Relaxed structures: amorphous SiO2/HfO2 with an oxide layer of 50% Ho and 50% Sc

Each slab has the added oxide between SiO2 below and HfO2 above. Learned potentials melted, quenched and relaxed it. DFT then relaxed only its middle, for up to 12 steps.

A slab (Hf24Ho4O108Sc4Si24), relaxed in r2SCAN:
164
Lattice="10.5 0 0 0 10.5 0 0 0 29" pbc="T T F"
O 7.487 4.775 5.366
O 4.785 4.361 5.475
O 6.222 2.207 5.638
O 2.153 3.563 5.835
O 9.976 4.324 5.799
O 9.567 6.902 5.831
Si 6.265 3.812 5.924
O 0.274 1.742 6.125
Si 8.825 5.439 6.129
O 1.538 8.068 6.051
O 9.984 9.557 6.22
O 6.051 10.086 6.198
O 8.296 1.01 6.292
Si 0.625 3.317 6.369
Si 3.409 4.463 6.358
O 2.889 5.972 6.38
O 4.306 8.141 6.455
Si 6.728 1.001 6.622
Si 10.488 8.053 6.569
Si 9.77 0.587 6.712
Si 2.859 7.511 6.819
Si 5.507 8.925 7.201
O 6.395 3.799 7.545
O 8.242 5.737 7.615
O 6.797 7.999 7.639
O 0.604 3.731 7.923
O 3.838 4.085 7.892
O 6.477 1.127 8.25
O 0.049 7.833 8.221
O 9.853 0.628 8.319
Si 7.15 6.618 8.432
O 2.609 7.785 8.403
O 4.895 9.647 8.519
Si 5.287 4.387 8.554
O 5.663 5.964 8.62
Si 5.291 0.565 9.147
O 3.937 1.407 9.106
Si 1.282 8.263 9.194
Si 0.924 3.484 9.47
O 1.116 9.846 9.505
O 1.576 2.017 9.709
Si 10.137 0.001 9.788
O 5.362 3.695 9.991
O 7.602 6.718 9.982
O 10.004 3.631 10.236
O 1.845 4.643 10.156
O 9.123 9.405 10.349
Si 2.893 1.303 10.362
O 7.802 2.315 10.613
O 1.353 7.558 10.621
O 5.837 0.525 10.713
O 10.088 1.108 11.037
Si 9.31 2.547 11.182
O 3.105 10.437 11.168
O 3.407 2.44 11.419
Si 4.664 3.432 11.402
Si 6.785 1.573 11.61
Si 7.28 6.795 11.591
Si 2.116 4.724 11.751
O 3.8 4.784 11.809
O 6.646 8.323 11.893
O 3.653 7.534 12.139
Si 2.011 7.632 12.089
O 6.245 5.75 12.246
Sc 8.565 9.053 12.195
Ho 4.733 9.432 12.207
O 5.798 2.687 12.303
O 8.757 6.953 12.296
O 1.589 6.084 12.548
O 1.29 3.689 12.62
O 7.538 0.617 12.661
O 9.201 2.937 12.752
O 1.429 8.719 13.063
Sc 4.581 6 13.347
Ho 10.176 5.372 13.829
Hf 9.313 1.216 13.942
O 9.219 9.678 13.99
O 0.774 1.268 14.148
Sc 2.117 2.865 14.282
O 3.493 4.566 14.325
O 4.396 9.167 14.296
O 3.487 1.334 14.42
Ho 2.034 10.067 14.632
O 8.472 6.163 14.879
O 0.434 3.869 15.247
O 5.586 6.137 15.179
O 0.579 6.874 15.372
O 8.592 1.797 15.614
Si 7.137 6.278 15.752
O 3.27 7.132 15.848
Ho 9.346 8.4 15.826
O 7.03 7.928 16.02
Hf 5.034 8.379 16.002
Sc 3.953 4.734 16.242
O 0.569 9.651 16.213
Hf 4.234 1.451 16.253
O 2.686 2.916 16.432
O 5.333 3.155 16.463
Si 1.787 6.86 16.453
O 5.448 10.282 16.712
O 2.912 10.461 16.802
Hf 0.835 3.607 17.117
O 7.255 5.36 17.058
O 1.893 5.374 17.177
Hf 8.867 1.58 17.51
O 8.68 10.048 17.486
O 1.573 7.868 17.746
O 0.479 1.545 17.813
O 9.46 3.758 17.82
O 9.194 7.283 17.815
O 4.834 8.107 18.045
Hf 1.321 10.142 17.983
O 4.631 5.016 18.167
O 4.493 1.613 18.462
O 7.275 2.081 18.456
Hf 5.71 3.216 18.471
Hf 8.491 5.512 18.659
Hf 4.903 10.123 18.731
Hf 8.436 8.744 19.015
Hf 5.195 6.542 19.297
O 7.17 7.111 19.306
O 10.431 9.329 19.487
O 3.05 9.835 19.479
O 6.72 9.815 19.546
O 6.764 4.66 19.58
O 10.414 5.633 19.562
Hf 1.369 7.049 19.578
O 3.196 6.481 19.78
O 1.54 3.161 21.178
O 5.042 3.158 21.176
O 8.537 3.16 21.175
O 1.544 8.411 21.182
O 5.038 8.409 21.175
O 8.539 8.409 21.178
O 1.54 0.439 21.374
O 5.038 0.438 21.375
O 8.539 0.436 21.372
O 1.541 5.689 21.372
O 5.04 5.687 21.37
O 8.54 5.688 21.372
Hf 3.29 4.575 21.658
Hf 6.789 4.575 21.659
Hf 10.289 4.576 21.66
Hf 3.289 9.824 21.664
Hf 6.788 9.825 21.66
Hf 10.29 9.826 21.663
Hf 1.54 1.912 22.762
Hf 5.039 1.912 22.763
Hf 8.538 1.913 22.76
Hf 1.542 7.16 22.764
Hf 5.04 7.161 22.76
Hf 8.54 7.161 22.763
O 3.291 3.207 23.134
O 6.79 3.209 23.136
O 10.287 3.208 23.134
O 3.293 8.456 23.14
O 6.787 8.458 23.135
O 10.289 8.457 23.138
O 3.288 0.765 23.189
O 6.79 0.766 23.185
O 10.289 0.767 23.187
O 3.291 6.014 23.185
O 6.79 6.016 23.184
O 10.291 6.016 23.187

A slab (Hf24Ho4O108Sc4Si24), relaxed in r2SCAN:
164
Lattice="10.5 0 0 0 10.5 0 0 0 29" pbc="T T F"
O 8.751 1.072 5.26
O 0.899 1.515 5.377
O 9.747 3.645 5.467
O 7.981 8.925 5.537
O 6.188 0.344 5.737
O 9.071 6.394 5.744
O 3.649 1.097 5.792
Si 9.928 2.061 5.847
Si 7.746 10.481 5.977
O 7.373 4.471 6.116
Si 8.949 4.845 6.249
Si 2.13 1.106 6.375
Si 8.864 7.868 6.419
O 10.311 8.581 6.498
Si 5.07 1.144 6.59
O 5.533 2.681 6.756
O 1.906 10.106 6.952
Si 6.373 3.944 7.267
O 9.815 1.931 7.476
O 2.064 2.247 7.508
O 8.029 0.079 7.583
O 5.334 5.141 7.607
Si 0.784 9.171 7.635
O 9.45 4.824 7.806
O 8.181 7.773 7.904
O 4.922 0.519 8.09
O 1.421 7.861 8.32
Si 9.256 0.728 8.415
O 7.304 3.575 8.56
O 10.433 10.126 8.647
O 3.167 4.187 8.757
Si 4.35 5.271 8.876
Si 2.384 2.801 8.972
O 3.718 6.763 8.956
Si 8.551 4.473 9.116
Si 2.718 7.938 9.403
Si 4.186 0.374 9.525
Si 8.105 7.46 9.509
O 3.419 9.426 9.492
O 3.198 1.636 9.738
O 8.033 5.872 9.672
O 8.482 1.082 9.778
O 1.03 2.929 9.803
O 5.332 4.967 10.082
O 9.41 8.126 10.219
O 9.277 3.838 10.396
O 6.821 7.817 10.528
O 5.194 0.641 10.796
O 2.37 7.565 10.937
Si 0.035 3.06 11.055
Si 8.546 0.936 11.387
O 9.922 1.712 11.693
Si 5.151 4.833 11.653
Si 9.422 8.529 11.82
O 5.153 3.245 11.948
O 8.564 9.93 11.93
Si 5.57 1.655 12.021
O 3.702 5.479 12.009
Si 6.931 7.206 12.072
O 7.225 1.566 12.165
O 0.875 3.733 12.234
O 6.382 5.67 12.29
Si 2.661 6.715 12.271
O 8.493 7.34 12.48
O 0.279 8.724 12.586
O 1.171 6.185 12.754
O 6.084 8.042 13.174
O 4.95 1.281 13.462
Si 0.965 4.74 13.5
O 3.083 7.443 13.638
O 10.48 1.672 14.245
Sc 1.014 8.001 14.305
O 2.324 4.463 14.363
O 10.175 4.798 14.417
Ho 3.662 2.755 14.837
O 7.634 3.286 14.802
Si 6.253 8.035 14.803
Ho 6.887 1.15 14.883
O 1.909 9.666 14.942
Sc 9.603 3.088 15.225
O 4.858 4.536 15.287
Sc 3.402 6.069 15.329
O 7.511 7.126 15.32
O 6.133 9.588 15.261
Hf 0.299 0.27 15.515
O 9.894 8.762 15.513
O 4.964 7.403 15.602
Sc 6.727 4.695 15.785
O 2.064 1.59 15.882
O 1.695 6.948 15.922
Ho 3.831 9.973 15.857
O 8.793 1.179 16.039
O 5.095 1.553 15.979
Hf 8.959 7.474 16.869
O 10.329 3.099 17.352
O 7.011 3.178 17.5
O 7.061 5.759 17.521
O 10.271 5.96 17.536
O 3.404 8.574 17.523
O 0.255 0.55 17.614
O 3.529 3.185 17.566
O 3.461 5.928 17.601
O 3.555 0.627 17.792
O 6.897 0.678 17.808
Hf 1.812 2.023 17.88
Hf 1.688 7.218 17.942
Ho 5.372 7.2 17.882
Hf 8.679 1.826 17.967
Hf 5.24 1.986 18.021
O 7.569 8.406 18.003
O 10.364 8.379 18.077
Hf 3.498 4.59 19.147
Hf 10.354 4.649 19.09
O 1.657 3.517 19.243
Hf 7.061 4.602 19.209
Hf 3.547 9.764 19.264
Hf 6.925 9.834 19.251
Hf 0.244 9.878 19.283
O 8.75 3.313 19.391
O 5.261 3.458 19.409
O 5.269 8.712 19.392
O 1.859 8.661 19.515
O 8.832 0.396 19.563
O 1.687 5.967 19.584
O 5.246 0.712 19.715
O 1.789 0.751 19.658
O 8.722 5.842 19.744
O 5.272 5.918 19.658
O 0.014 4.769 21.346
O 3.506 4.762 21.343
O 7.007 4.763 21.341
O 0.006 10.019 21.34
O 3.508 10.014 21.338
O 7.012 10.012 21.339
O 0.009 2.047 21.532
O 3.509 2.04 21.535
O 7.011 2.039 21.535
O 0.011 7.295 21.534
O 3.509 7.288 21.537
O 7.011 7.289 21.535
Hf 1.757 0.928 21.821
Hf 5.259 0.926 21.822
Hf 8.761 0.927 21.824
Hf 1.759 6.176 21.829
Hf 5.259 6.176 21.826
Hf 8.761 6.178 21.825
Hf 0.01 3.512 22.927
Hf 3.508 3.511 22.926
Hf 7.01 3.511 22.924
Hf 0.01 8.765 22.925
Hf 3.51 8.762 22.923
Hf 7.011 8.762 22.924
O 5.26 2.363 23.349
O 1.759 4.806 23.305
O 5.258 4.804 23.299
O 8.757 4.805 23.296
O 5.26 7.614 23.349
O 1.758 10.057 23.293
O 5.259 10.055 23.295
O 8.758 10.055 23.299
O 1.757 2.363 23.35
O 8.761 2.363 23.352
O 1.759 7.616 23.353
O 8.761 7.614 23.352

A slab (Hf24Ho4O108Sc4Si24), relaxed in r2SCAN:
164
Lattice="10.5 0 0 0 10.5 0 0 0 30" pbc="T T F"
O 8.5 3.417 5.392
O 6.526 1.433 5.91
Si 7.221 2.867 6.311
O 3.839 0.305 6.48
O 5.876 3.805 6.524
Si 9.366 3.855 6.781
Si 5.399 0.698 6.877
O 9.153 5.465 6.934
O 0.466 3.497 7.001
O 6.089 9.77 7.144
O 1.533 9.385 7.331
Si 2.679 0.043 7.628
O 3.312 3.668 7.625
O 8.234 2.994 7.664
O 7.688 7.738 7.722
Si 4.943 3.433 7.835
O 1.906 1.447 7.86
Si 1.785 3.06 7.926
O 5.182 1.82 8.067
Si 8.811 6.591 8.055
O 10.291 7.312 8.247
Si 6.584 8.789 8.312
Si 1.046 8.331 8.51
O 5.242 8.067 8.934
O 5.672 4.279 9.015
O 2.461 7.602 8.953
O 3.459 9.999 8.974
O 8.081 5.749 9.252
O 1.367 3.552 9.423
O 7.314 9.8 9.361
Si 3.756 8.474 9.506
O 0.505 9.265 9.724
Si 6.756 5.055 9.993
Si 1.087 3.498 11.001
O 7.44 3.97 11.017
O 6.108 6.13 11.001
Si 7.397 10.176 10.951
O 3.763 8.362 11.112
Si 10.36 9.51 11.143
O 9.993 3.562 11.16
O 9.001 10.332 11.184
O 6.561 0.966 11.372
O 1.615 4.87 11.669
O 10.157 7.981 11.705
O 1.768 2.305 11.844
Si 8.721 4.108 11.954
O 6.869 9.01 11.995
O 0.897 10.393 11.955
O 3.573 0.331 12.195
O 8.89 5.761 12.399
Si 2.103 0.844 12.469
Si 3.428 7.993 12.612
O 3.284 6.404 12.763
Ho 6.715 7.018 12.776
Si 9.854 7.015 12.936
Ho 5.524 0.37 13.084
Si 2.001 5.477 13.089
O 8.588 3.201 13.27
O 2.187 8.641 13.402
O 0.728 6.423 13.612
O 4.746 8.308 13.594
O 7.917 0.593 13.999
O 1.798 0.667 14.114
O 9.159 7.853 14.137
O 2.279 4.524 14.323
Si 8.373 2.106 14.427
O 4.459 1.662 14.483
O 7.062 5.845 14.647
Si 2 9.667 14.666
Sc 9.341 10.167 15.088
O 9.786 1.754 15.239
Si 4.449 8.255 15.283
O 9.68 5.029 15.402
O 7.331 2.67 15.471
O 0.69 9.197 15.508
O 3.339 9.423 15.556
Si 8.15 5.524 15.743
O 3.961 6.813 15.739
O 5.867 8.772 15.787
Si 4.008 2.244 15.88
Ho 0.133 7.002 15.944
Sc 3.211 4.982 15.994
O 4.757 3.744 16.16
O 2.456 2.673 16.259
Ho 0.368 3.324 16.455
O 8.534 6.932 16.654
O 1.461 5.507 16.887
O 8.512 9.978 16.868
O 4.864 1.403 17.038
Sc 6.424 3.073 17.077
O 7.816 4.657 17.085
Sc 7.189 8.434 17.097
O 10.329 1.707 18.422
O 6.933 1.698 18.588
O 10.238 4.344 18.567
O 6.593 6.939 18.572
O 10.275 6.893 18.58
O 3.28 4.457 18.715
O 3.266 6.943 18.747
O 6.637 9.633 18.687
O 3.183 9.739 18.74
Hf 8.511 5.702 18.802
O 10.325 9.681 18.837
Hf 8.573 0.393 18.855
Hf 4.841 0.569 18.88
O 3.077 1.691 18.853
O 6.366 4.289 18.885
Hf 1.537 5.763 18.982
Hf 1.468 0.496 19.167
Hf 4.91 5.752 19.221
Hf 10.213 3.086 20.193
Hf 10.209 8.274 20.243
Hf 3.226 8.378 20.247
Hf 6.806 2.969 20.302
Hf 3.192 3.118 20.264
O 8.429 7.202 20.289
Hf 6.676 8.352 20.285
O 8.591 1.889 20.41
O 5.017 1.981 20.355
O 1.456 7.23 20.459
O 1.355 1.943 20.582
O 1.442 4.489 20.638
O 8.47 4.489 20.554
O 4.983 7.209 20.607
O 8.412 9.733 20.619
O 4.958 9.75 20.677
O 4.81 4.514 20.81
O 1.506 9.735 20.754
O 3.193 3.345 22.377
O 6.69 3.349 22.379
O 10.196 3.352 22.375
O 3.195 8.597 22.368
O 6.695 8.6 22.372
O 10.194 8.602 22.376
O 3.196 0.623 22.57
O 6.697 0.628 22.565
O 10.196 0.628 22.562
O 3.194 5.871 22.564
O 6.696 5.875 22.567
O 10.193 5.879 22.573
Hf 1.441 4.76 22.859
Hf 4.944 4.756 22.858
Hf 8.445 4.763 22.86
Hf 1.445 10.01 22.854
Hf 4.946 10.01 22.854
Hf 8.446 10.011 22.855
Hf 3.195 2.094 23.961
Hf 6.696 2.093 23.96
Hf 10.196 2.095 23.957
Hf 3.196 7.344 23.952
Hf 6.696 7.347 23.955
Hf 10.195 7.349 23.961
O 1.441 3.387 24.333
O 4.941 3.389 24.337
O 8.447 3.387 24.33
O 1.447 8.639 24.327
O 4.944 8.639 24.326
O 8.444 8.641 24.328
O 1.444 0.945 24.383
O 4.948 0.947 24.382
O 8.446 0.946 24.383
O 1.447 6.198 24.384
O 4.945 6.197 24.378
O 8.443 6.199 24.389

A slab (Hf24Ho4O108Sc4Si24), relaxed in r2SCAN:
164
Lattice="10.5 0 0 0 10.5 0 0 0 29" pbc="T T F"
O 1.021 2.878 5.385
O 8.848 3.365 5.365
O 9.662 0.844 5.515
O 8.934 8.699 5.512
O 3.728 3.622 5.55
O 1.872 5.429 5.572
O 8.555 5.945 5.594
O 6.349 4.383 5.846
O 5.6 1.878 5.853
Si 10.038 2.383 5.904
Si 2.183 3.877 5.98
Si 7.954 4.515 6.111
O 3.03 7.819 6.199
Si 8.817 10.15 6.247
Si 5.149 3.364 6.298
Si 9.135 7.288 6.314
O 4.617 9.996 6.367
O 7.244 10.468 6.364
Si 1.817 6.752 6.527
O 0.26 7.228 6.491
Si 5.798 0.552 6.743
Si 4.233 8.568 7.034
O 5.679 7.827 7.229
O 10.024 2.492 7.532
O 2.139 3.711 7.601
O 8.171 4.303 7.726
O 8.223 7.359 7.672
O 9.385 9.998 7.748
O 4.959 3.397 7.926
O 2.187 6.271 8.038
O 5.723 0.973 8.325
Si 6.803 7.678 8.398
Si 9.48 3.697 8.474
O 3.749 8.803 8.548
O 1.15 9.013 8.545
O 0.044 4.913 8.577
Si 1.66 4.864 8.633
Si 10.202 9.527 9.029
Si 5.298 2.294 9.139
O 6.858 8.981 9.329
O 6.51 6.517 9.541
Si 2.459 8.876 9.513
O 8.994 3.009 9.815
O 9.305 8.547 9.898
O 10.438 0.341 10.048
O 4.14 1.729 10.118
O 2.081 4.657 10.119
O 7.733 0.46 10.192
O 6.484 2.734 10.271
O 2.62 10.188 10.447
Si 7.954 2.013 10.544
O 2.206 7.647 10.539
Si 7.967 9.306 10.546
Si 6.488 6.819 11.145
Si 3.755 0.563 11.181
O 4.229 4.086 11.366
Si 9.937 0.61 11.57
Si 2.71 4.505 11.56
O 5.043 7.388 11.626
O 7.499 8.056 11.623
O 4.907 10.038 11.729
O 8.889 1.866 11.914
O 6.896 5.52 11.997
O 8.97 9.866 11.986
Si 2.01 7.452 12.148
O 1.797 3.435 12.362
O 0.684 0.879 12.529
O 3.22 1.285 12.53
O 2.519 5.882 12.452
Hf 5.79 3.97 12.574
Si 4.66 8.654 12.583
O 0.561 7.691 12.721
O 3.083 8.419 12.911
Si 1.826 1.949 13.012
O 6.718 2.501 13.402
Ho 9.155 8.217 13.453
O 5.46 8.656 13.983
O 4.664 4.489 14.056
Sc 8.078 1.424 14.402
O 1.551 2.133 14.555
Sc 2.69 5.169 14.654
O 9.273 10.134 14.737
O 0.824 5.257 14.923
O 8.415 7.773 15.348
O 9.384 2.501 15.387
O 6.376 6.096 15.614
Ho 0.6 0.567 15.713
Hf 5.37 7.719 15.743
Sc 0.522 3.667 15.921
O 3.773 6.391 15.93
Sc 5.237 4.502 16.004
O 7.289 0.83 16.143
O 2.884 3.788 16.103
O 2.222 9.821 16.17
Hf 8.328 9.52 16.576
Ho 8.14 6.272 17.072
O 6.716 8.319 17.114
O 6.873 4.184 17.2
O 1.121 2.046 17.303
Ho 8.289 2.504 17.444
O 9.658 4.436 17.412
O 9.603 0.48 17.459
O 4.376 8.169 17.601
O 9.372 8.128 17.694
O 3.925 1.096 17.864
O 4.427 4.563 17.877
Hf 2.966 9.689 17.925
Hf 3.198 6.349 17.998
Hf 2.876 2.951 18.088
O 1.829 4.916 18.278
O 1.85 7.762 18.281
O 6.784 6.31 18.942
O 6.725 9.98 19.032
O 6.753 2.534 19.1
O 1.474 10.064 19.139
Hf 0.211 1.102 19.179
Hf 0.148 4.431 19.226
Hf 5.902 4.404 19.2
Hf 5.814 8.193 19.171
Hf 0.105 8.251 19.216
Hf 5.457 1.002 19.285
O 9.418 2.76 19.545
O 1.514 2.764 19.594
O 4.302 2.886 19.723
O 9.868 6.3 19.653
O 4.243 6.46 19.681
O 4.283 9.71 19.714
O 9.559 9.89 19.796
O 0.214 1.075 21.331
O 0.214 4.569 21.335
O 5.465 4.576 21.35
O 0.215 8.075 21.333
O 5.467 8.071 21.349
O 5.467 1.077 21.35
O 2.939 1.073 21.538
O 8.186 1.071 21.534
O 2.94 4.57 21.54
O 8.185 4.572 21.528
O 2.941 8.075 21.539
O 8.186 8.07 21.525
Hf 4.057 2.821 21.836
Hf 9.303 2.822 21.813
Hf 4.058 6.323 21.833
Hf 9.305 6.321 21.812
Hf 4.055 9.824 21.832
Hf 9.303 9.821 21.811
Hf 1.462 1.071 22.921
Hf 6.722 1.07 22.932
Hf 1.466 4.569 22.922
Hf 6.722 4.571 22.929
Hf 1.466 8.072 22.92
Hf 6.724 8.069 22.927
O 0.172 2.821 23.288
O 5.428 2.825 23.309
O 7.87 2.822 23.345
O 0.173 6.322 23.287
O 2.613 6.322 23.349
O 5.426 6.323 23.309
O 7.871 6.321 23.343
O 0.17 9.827 23.286
O 5.426 9.824 23.304
O 7.87 9.816 23.346
O 2.614 2.819 23.357
O 2.611 9.822 23.353

A slab (Hf24Ho4O108Sc4Si24), relaxed in r2SCAN:
164
Lattice="10.5 0 0 0 10.5 0 0 0 29" pbc="T T F"
O 0.058 4.29 5.19
O 0.013 8.662 5.182
O 9.067 2.102 5.298
O 8.322 10.027 5.261
O 1.52 6.485 5.433
O 8.272 7.332 5.456
O 2.578 8.879 5.522
O 6.614 1.457 5.58
O 2.605 4.09 5.555
O 8.034 4.657 5.652
Si 9.034 8.709 5.831
Si 8.101 0.973 5.934
Si 9.26 3.594 5.859
Si 1.323 4.971 5.929
Si 1.286 8.006 5.91
O 4.821 10.1 5.945
O 4.25 2.17 6.039
O 4.728 7.453 6.076
Si 5.319 1.043 6.435
O 4.949 4.838 6.377
Si 3.943 8.838 6.372
Si 3.852 3.66 6.467
Si 8.076 6.075 6.459
Si 5.199 6.271 7.082
O 6.773 6.34 7.343
O 9.481 3.463 7.476
O 9.29 6.03 7.541
O 1.049 8.034 7.523
O 9.126 8.83 7.456
O 8.233 0.871 7.557
O 1.112 4.947 7.558
O 5.707 0.946 8.025
O 3.523 3.583 8.027
O 3.565 8.89 7.951
Si 10.117 4.784 8.18
O 4.507 6.543 8.529
Si 10.39 8.672 8.459
Si 7.152 0.854 8.776
O 1.491 1.993 8.804
O 0.229 10.172 8.972
Si 4.088 7.947 9.181
Si 2.569 3.156 9.293
O 9.975 4.622 9.73
O 10.214 7.721 9.718
O 7.477 10.02 9.658
Si 0.579 1.027 9.755
O 5.47 8.478 9.844
O 7.185 2.06 9.87
O 1.91 4.396 10.149
O 9.767 1.844 10.222
O 3.037 7.611 10.327
O 3.582 2.394 10.4
Si 6.835 8.848 10.575
O 7.899 7.649 10.852
O 1.592 0.644 10.976
Si 8.418 2.334 11.032
Si 0.493 4.756 10.994
Ho 5.797 3.893 11.24
Si 9.529 7.502 11.161
O 7.933 3.827 11.401
O 4.561 5.608 11.444
Si 3.011 1.238 11.492
O 4.131 0.06 11.564
O 10.167 6.08 11.668
Si 3.505 6.802 11.727
O 6.456 9.429 12.092
O 0.439 3.759 12.226
O 8.309 1.378 12.305
O 9.891 8.579 12.296
O 2.12 6.511 12.476
O 4.233 8.046 12.536
Si 4.849 9.528 12.619
O 2.802 1.93 12.902
O 5.682 3.075 13.177
Ho 8.528 10.121 13.344
Ho 1.179 7.978 13.773
Sc 10.408 4.624 13.92
Hf 3.967 2.97 14.107
O 4.731 10.006 14.122
O 3.731 4.817 14.46
O 10.209 9.895 14.635
O 10.362 6.545 14.653
O 9.206 3.318 14.928
O 7.475 0.294 15.096
O 2.146 9.828 15.093
Ho 7.028 2.827 15.157
O 2.925 7.308 15.19
O 1.246 4.18 15.401
O 4.836 2.24 15.66
Hf 3.888 8.972 15.715
O 5.76 8.043 15.766
O 6.691 4.853 15.914
Si 0.727 10.103 15.865
Hf 2.826 5.443 16.081
Sc 10.38 3.162 16.479
Hf 6.919 9.615 16.546
O 0.788 1.047 16.632
Sc 9.987 6.79 16.599
O 8.141 7.806 16.775
Hf 6.278 6.416 16.941
O 0.463 8.812 16.863
O 5.064 10.369 17.001
O 6.827 2.105 17.309
O 3.343 3.683 17.334
O 9.612 4.888 17.332
O 1.43 6.397 17.262
O 4.368 5.959 17.587
Hf 4.724 2.098 17.685
O 3.229 8.657 17.737
O 8.281 10.077 18.097
O 9.815 2.34 18.323
O 6.145 8.375 18.423
Hf 1.504 7.993 18.535
O 3.335 0.939 18.621
Sc 1.278 1.311 18.636
O 7.428 6.171 18.626
Hf 8.046 1.558 18.777
O 9.94 7.183 18.924
Hf 8.168 8.182 18.942
Hf 4.571 9.617 19.004
Hf 3.614 4.721 19.111
Hf 8.939 4.979 19.203
O 5.052 3.357 19.312
O 1.117 9.949 19.369
O 6.074 0.364 19.479
O 2.028 3.508 19.53
O 7.697 3.474 19.787
O 2.255 6.539 19.864
O 8.284 0.946 20.664
O 0.352 1.53 20.749
O 3.354 9.357 20.723
O 10.398 4.812 20.828
O 8.206 5.883 20.983
O 8.378 8.713 21.038
O 4.789 5.097 21.099
O 5.693 8.471 21.18
Hf 1.297 3.266 21.344
Hf 6.281 3.578 21.365
Hf 6.723 10.317 21.447
Hf 1.582 10.42 21.38
O 5.586 1.657 21.52
Hf 1.189 6.527 21.602
O 0.731 8.496 21.716
O 2.609 1.816 21.871
Hf 6.86 7 22.127
Hf 9.28 1.502 22.29
O 7.914 2.997 22.412
O 2.225 4.722 22.35
Hf 9.069 4.81 22.507
Hf 4.068 8.637 22.583
Hf 9.453 8.78 22.749
O 6.791 5.073 22.814
O 2.772 7.05 22.809
O 0.101 0.052 22.901
O 10.377 3.19 22.933
Hf 4.079 5.31 22.914
Hf 4.195 1.407 22.953
O 10.152 6.47 22.993
O 8.103 10.458 22.956
O 2.874 10.199 23.113
O 5.387 10.217 23.073
O 5.157 7.023 23.346
O 4.526 3.357 23.428
O 7.919 7.758 23.52

A slab (Hf24Ho4O108Sc4Si24), relaxed in r2SCAN:
164
Lattice="10.5 0 0 0 10.5 0 0 0 29" pbc="T T F"
O 4.976 3.59 5.403
O 7.311 4.863 5.455
O 5.118 6.359 5.463
O 6.064 8.851 5.515
O 5.819 0.955 5.604
O 8.28 0.032 5.736
O 8.697 2.614 5.709
O 0.345 1.408 5.782
O 3.318 1.573 5.881
Si 5.746 4.946 5.919
O 3.46 8.271 6.118
Si 6.719 10.214 6.14
Si 4.845 2.131 6.155
O 9.864 5.05 6.213
Si 5.002 7.804 6.193
Si 9.296 1.217 6.285
Si 8.514 4.124 6.267
Si 1.825 1.175 6.459
O 1.703 10.051 6.465
O 1.164 7.209 6.67
Si 2.095 8.552 6.945
Si 0.31 5.913 7.244
O 5.679 4.941 7.552
O 1.847 2.175 7.747
O 5.481 2.404 7.665
O 7.958 3.794 7.763
O 5.318 7.782 7.793
O 6.62 9.999 7.777
O 9.252 0.925 7.915
O 1.253 4.799 7.977
Si 6.4 3.652 8.236
O 9.771 6.56 8.27
O 2.117 8.838 8.543
Si 1.799 3.466 8.726
Si 5.643 9.071 8.726
O 8.858 8.914 8.944
O 4.357 10.012 9.044
Si 8.907 0.056 9.229
Si 9.623 7.579 9.548
O 6.086 3.45 9.747
O 3.028 3.901 9.717
Si 2.896 9.733 9.652
O 0.771 2.783 9.907
O 2.308 0.68 10.016
O 7.678 0.795 10.045
O 6.297 8.392 10.033
O 10.249 0.246 10.112
O 0.559 7.599 10.31
Si 0.903 1.284 10.537
O 8.578 7.155 10.706
O 6.558 5.698 10.756
O 2.887 6.251 10.808
Si 6.984 7.245 10.953
O 2.825 8.846 10.99
Si 6.212 4.178 11.158
Si 3.156 4.666 11.185
Si 1.919 7.503 11.216
Si 7.342 1.404 11.546
O 7.209 3.05 11.815
O 4.69 4.26 11.797
O 6.042 0.724 12.202
O 0.847 1.067 12.189
O 8.625 0.885 12.383
O 2.231 4.391 12.452
O 6.576 7.665 12.456
O 1.565 7.589 12.787
Si 9.995 1.134 13.146
O 9.998 2.65 13.643
O 6.689 5.28 13.642
Si 6.003 6.744 13.677
O 4.39 6.635 13.84
Hf 5.467 0.733 14.097
O 10.223 5.348 14.11
Ho 1.961 5.791 14.076
Ho 1.745 9.511 14.105
O 4.003 2.151 14.188
O 3.902 9.848 14.213
Sc 5.087 3.971 14.269
O 10.136 10.47 14.264
O 6.472 2.465 14.667
Si 10.039 3.853 14.673
O 6.541 7.484 15.048
O 3.336 4.472 15.291
Ho 8.385 6.136 15.348
O 6.684 10.307 15.408
Sc 2.599 2.474 15.495
O 2.054 7.782 15.451
Ho 4.33 8.167 15.527
O 0.868 3.632 15.595
O 8.706 3.909 15.576
O 9.678 7.832 15.584
Sc 8.751 9.615 15.709
O 1.892 0.579 15.852
O 5.674 4.429 16.18
Hf 7.089 3.084 16.524
O 8.155 1.355 17.015
O 4.667 6.699 17.108
Hf 0.776 7.463 17.133
O 10.075 5.653 17.208
O 5.47 1.919 17.289
Hf 4.044 4.859 17.336
O 10.206 9.471 17.293
O 7.519 5.982 17.364
O 7.676 8.972 17.428
O 5.045 9.239 17.371
O 2.749 3.084 17.523
O 2.092 5.755 17.542
Hf 6.478 0.244 17.666
Hf 1.197 0.326 17.738
O 0.179 2.116 17.691
Hf 0.896 4.1 17.666
Hf 6.336 7.479 17.974
O 2.123 8.777 18.018
O 7.991 3.658 18.47
O 2.757 0.607 18.897
Hf 9.054 1.987 18.918
Sc 4.135 2.151 18.936
Hf 8.844 5.653 18.913
O 4.773 4.046 19.049
Hf 9.013 9.111 19.042
Hf 3.799 9.287 19.027
O 10.332 7.416 19.131
O 7.831 0.346 19.25
O 5.207 0.353 19.404
O 10.382 4.079 19.41
O 7.798 7.397 19.442
O 10.395 0.302 19.463
O 5.065 7.693 19.494
O 3.923 2.199 21.085
O 9.174 2.195 21.084
O 3.925 5.692 21.079
O 9.172 5.697 21.08
O 3.922 9.208 21.077
O 9.171 9.207 21.076
O 1.198 2.197 21.283
O 6.448 2.194 21.273
O 1.195 5.694 21.277
O 6.446 5.69 21.28
O 1.196 9.198 21.273
O 6.445 9.193 21.277
Hf 0.079 0.447 21.568
Hf 5.329 0.444 21.566
Hf 0.082 3.943 21.571
Hf 5.33 3.94 21.571
Hf 0.083 7.447 21.564
Hf 5.335 7.442 21.567
Hf 2.666 2.195 22.671
Hf 7.913 2.191 22.666
Hf 2.668 5.694 22.662
Hf 7.918 5.691 22.665
Hf 2.667 9.199 22.661
Hf 7.918 9.195 22.662
O 3.956 0.447 23.039
O 9.205 0.443 23.041
O 3.958 3.946 23.043
O 9.205 3.946 23.039
O 3.959 7.448 23.032
O 9.21 7.448 23.033
O 1.514 0.444 23.095
O 6.762 0.444 23.091
O 1.517 3.948 23.097
O 6.765 3.939 23.096
O 1.52 7.446 23.085
O 6.771 7.442 23.091
